Relaxed point defects in SrO2Cs2 (R-3m)

Each is one defect in a periodic cell, named by the atoms that it adds and removes. Nearby atoms may have rearranged, and its site needn't be the most stable one. Unless it was free, the lattice is the bulk crystal's, which may come from another functional.

Sr in place of one O atom (Cs20O19Sr11, charge +2), loosely relaxed in r2SCAN+rVV10:
50
Lattice="-9.536 3.3034 0 -3.8144 -4.4045 -9.8657 -5.7216 -5.5056 9.8657" pbc="T T T"
O -11.464 -2.241 -8.473
Cs -5.675 -3.264 -6.776
Cs -11.447 -0.06 -6.768
Cs -13.298 -3.285 -6.692
Cs -9.53 -3.285 -6.747
Cs -13.361 -1.093 -3.374
Cs -11.427 -4.448 -3.051
Cs -9.592 -1.067 -3.102
Cs -15.242 -4.368 -3.03
Cs -7.662 -4.407 -2.962
Cs -5.709 -1.132 -3.016
O -9.32 1.243 -1.475
O -13.345 -5.733 -1.439
O -17.066 -5.423 -1.373
O -7.848 -2.095 -1.413
O -5.664 1.003 -1.367
O -9.558 -5.48 -1.341
O -3.738 -2.352 -1.266
O -11.614 -2.177 -1.347
O -5.602 -5.388 -1.186
Sr -13.303 -1.095 -0.24
Sr -9.393 -9.76 0.003
Sr -15.282 -6.767 0.019
Sr -11.393 -6.748 0.022
Sr -13.448 -3.971 0.035
Sr -7.539 0.104 0.011
Sr -10.862 0.417 0.017
Sr -7.64 -6.581 0.057
Sr -9.744 -3.296 0.055
Sr -6.328 -3.026 0.062
Sr -3.764 -0.009 0.054
O -13.341 -7.735 1.432
O -9.465 -7.678 1.4
O -11.553 -4.419 1.427
O -9.575 -1.059 1.432
O -5.75 -1.107 1.424
O -1.812 -1.056 1.445
O -15.279 -4.495 1.468
O -7.759 -4.326 1.456
Cs -5.891 -5.575 3.149
Cs -9.609 -5.533 3.12
Cs -3.793 -2.087 3.141
Cs -13.373 -5.585 3.209
Cs -11.368 -2.265 3.179
Cs -7.648 -2.155 3.212
Cs -13.229 -3.243 6.735
Cs -7.609 -6.586 6.828
Cs -9.481 -3.412 6.777
Cs -5.707 -3.309 6.819
O -7.574 -4.476 8.524

Sr in place of one O atom (Cs20O19Sr11, charge +4), loosely relaxed in r2SCAN+rVV10:
50
Lattice="-9.536 3.3034 0 -3.8144 -4.4045 -9.8657 -5.7216 -5.5056 9.8657" pbc="T T T"
O -11.434 -2.242 -8.471
Cs -9.518 -3.312 -6.757
Cs -5.67 -3.328 -6.802
Cs -11.392 -0.013 -6.788
Cs -13.293 -3.267 -6.677
Cs -13.373 -1.095 -3.287
Cs -11.433 -4.427 -3.062
Cs -9.634 -1.046 -3.138
Cs -15.238 -4.364 -3.035
Cs -7.674 -4.432 -3.04
Cs -5.702 -1.144 -3.045
O -13.333 -5.771 -1.483
O -7.929 -2.094 -1.473
O -9.272 1.279 -1.506
O -9.55 -5.458 -1.355
O -17.032 -5.41 -1.361
O -5.655 0.98 -1.367
O -3.721 -2.416 -1.232
O -11.703 -2.134 -1.198
O -5.568 -5.308 -1.132
Sr -10.822 0.401 -0.07
Sr -15.233 -6.805 -0.018
Sr -11.384 -6.8 -0.008
Sr -18.862 -6.454 -0.035
Sr -13.415 -3.992 -0.038
Sr -9.774 -3.273 0.048
Sr -6.405 -3.027 -0.042
Sr -13.332 -1.048 -0.032
Sr -7.528 0.099 -0.003
Sr -7.617 -6.557 0.075
Sr -3.754 -0.068 0.051
O -13.333 -7.736 1.422
O -9.477 -7.691 1.41
O -5.715 -1.227 1.436
O -15.201 -4.285 1.524
O -11.581 -4.291 1.487
O -7.666 -4.338 1.501
O -1.98 -1.265 1.526
O -9.647 -1.078 1.45
Cs -9.614 -5.515 3.085
Cs -13.365 -5.593 3.21
Cs -5.865 -5.516 3.174
Cs -11.433 -2.199 3.164
Cs -7.721 -2.133 3.193
Cs -3.858 -2.104 3.204
Cs -9.466 -3.43 6.736
Cs -13.195 -3.245 6.712
Cs -7.591 -6.586 6.781
Cs -5.69 -3.313 6.825
O -7.558 -4.514 8.519

Sr in place of one O atom (Cs20O19Sr11, charge +3, atomic moments summing to 0.2 μB), relaxed in r2SCAN+rVV10:
50
Lattice="-9.536 3.3034 0 -3.8144 -4.4045 -9.8657 -5.7216 -5.5056 9.8657" pbc="T T T"
O -11.45 -2.247 -8.458
Cs -5.682 -3.297 -6.767
Cs -11.434 -0.047 -6.76
Cs -13.292 -3.287 -6.671
Cs -9.518 -3.31 -6.747
Cs -13.366 -1.089 -3.392
Cs -11.433 -4.43 -3.052
Cs -9.61 -1.067 -3.11
Cs -15.253 -4.352 -3.029
Cs -7.678 -4.422 -3.032
Cs -5.696 -1.131 -3.027
O -13.351 -5.713 -1.45
O -9.296 1.246 -1.49
O -9.552 -5.47 -1.36
O -17.067 -5.418 -1.378
O -7.879 -2.113 -1.439
O -5.659 1.01 -1.374
O -3.677 -2.342 -1.334
O -11.659 -2.168 -1.286
O -5.625 -5.321 -1.189
Sr -13.331 -1.028 -0.207
Sr -15.265 -6.762 0.013
Sr -11.394 -6.748 0.018
Sr -18.918 -6.465 -0.008
Sr -13.425 -3.946 0.031
Sr -3.75 -0.04 0.033
Sr -7.517 0.101 0.004
Sr -10.825 0.389 -0.004
Sr -7.643 -6.577 0.068
Sr -9.772 -3.297 0.062
Sr -6.399 -3.058 0.054
O -13.338 -7.745 1.432
O -9.482 -7.69 1.415
O -5.724 -1.169 1.426
O -15.262 -4.44 1.485
O -11.557 -4.411 1.465
O -7.76 -4.346 1.503
O -9.565 -1.08 1.458
O -1.848 -1.12 1.463
Cs -9.611 -5.542 3.142
Cs -13.378 -5.598 3.222
Cs -5.887 -5.579 3.181
Cs -11.376 -2.256 3.194
Cs -7.673 -2.151 3.231
Cs -3.797 -2.08 3.174
Cs -13.215 -3.24 6.721
Cs -7.583 -6.563 6.778
Cs -9.482 -3.405 6.763
Cs -5.694 -3.302 6.799
O -7.56 -4.468 8.506

One O vacancy (Cs38O37Sr19, charge +2), relaxed in r2SCAN+rVV10:
94
Lattice="-3.8144 -8.809 9.8657 -9.536 -1.1011 -9.8657 5.7216 -7.7079 -9.8657" pbc="T T T"
Sr -3.819 -8.814 -19.697
Cs -5.764 -12.111 -12.943
Cs -3.817 -8.813 -12.872
Cs 0.011 -8.85 -12.943
Cs -5.701 -5.481 -12.942
O -3.818 -13.24 -11.283
O -7.651 -6.6 -11.281
O 0.015 -6.6 -11.282
O -5.677 -9.887 -11.151
O -1.959 -9.887 -11.151
O -3.818 -6.669 -11.148
Sr -3.819 -11.249 -9.969
Sr -5.927 -7.597 -9.967
Sr -1.71 -7.597 -9.967
Sr -5.741 -14.374 -9.84
Sr -7.633 -11.015 -9.838
Sr -0.006 -11.017 -9.839
Sr 1.957 -7.699 -9.84
Sr -7.672 -4.37 -9.84
Sr -3.818 -4.412 -9.837
O -7.622 -15.409 -8.421
O -3.817 -15.421 -8.428
O -5.666 -12.039 -8.401
O -1.972 -12.044 -8.402
O -7.539 -8.802 -8.401
O -0.103 -8.803 -8.401
O 3.794 -8.811 -8.421
O -5.69 -5.603 -8.401
O -1.949 -5.603 -8.398
O -9.542 -5.514 -8.428
O 1.9 -5.51 -8.428
O -7.63 -2.224 -8.42
Cs -7.624 -13.229 -6.762
Cs -0.017 -13.24 -6.757
Cs -9.554 -9.896 -6.756
Cs -5.771 -9.939 -6.781
Cs -1.875 -9.94 -6.786
Cs 1.905 -9.9 -6.763
Cs -3.822 -6.562 -6.78
Cs -5.743 -3.313 -6.762
Cs -1.89 -3.307 -6.756
Cs -5.723 -16.539 -6.742
Cs -3.819 -13.265 -6.73
Cs -7.675 -6.591 -6.73
Cs 0.033 -6.588 -6.729
Cs 3.822 -6.6 -6.741
Cs -9.559 -3.304 -6.741
Cs -5.749 -14.289 -3.073
Cs -1.898 -14.318 -3.065
Cs 1.9 -14.327 -3.053
Cs -11.451 -11.01 -3.053
Cs -9.544 -7.726 -3.066
Cs 1.889 -7.748 -3.073
Cs -7.593 -4.404 -3.075
Cs -0.011 -4.399 -3.066
Cs -1.903 -1.105 -3.054
Cs -7.631 -11.002 -3.037
Cs -3.824 -11.01 -3.045
Cs -0.017 -11.023 -3.037
Cs -5.717 -7.712 -3.046
Cs -1.914 -7.721 -3.045
Cs -3.805 -4.417 -3.039
O -0.002 -15.419 -1.374
O -9.535 -12.144 -1.38
O -5.721 -12.145 -1.372
O -1.912 -12.11 -1.375
O 1.924 -12.101 -1.381
O -11.447 -8.816 -1.374
O -7.626 -8.817 -1.375
O -3.819 -8.814 -1.37
O 0.018 -8.795 -1.371
O -5.75 -5.501 -1.374
O -1.916 -5.515 -1.376
O -3.842 -2.196 -1.381
O -0.006 -2.205 -1.374
Sr -3.777 -13.176 0.031
Sr 0.002 -13.211 0.031
Sr -9.537 -9.925 0.031
Sr -5.72 -9.924 0.037
Sr -1.908 -9.906 0.037
Sr -7.617 -6.668 0.03
Sr -3.829 -6.614 0.036
Sr -0.062 -6.597 0.031
Sr -1.921 -3.307 0.031
O -7.633 -11.048 1.458
O -3.816 -11.026 1.451
O 0.02 -11.001 1.457
O -5.736 -7.713 1.451
O -1.907 -7.706 1.451
O -3.848 -4.397 1.457
Cs -1.891 -12.107 3.123
Cs -7.635 -8.839 3.123
Cs -3.82 -8.815 3.124
Cs -1.934 -5.498 3.123
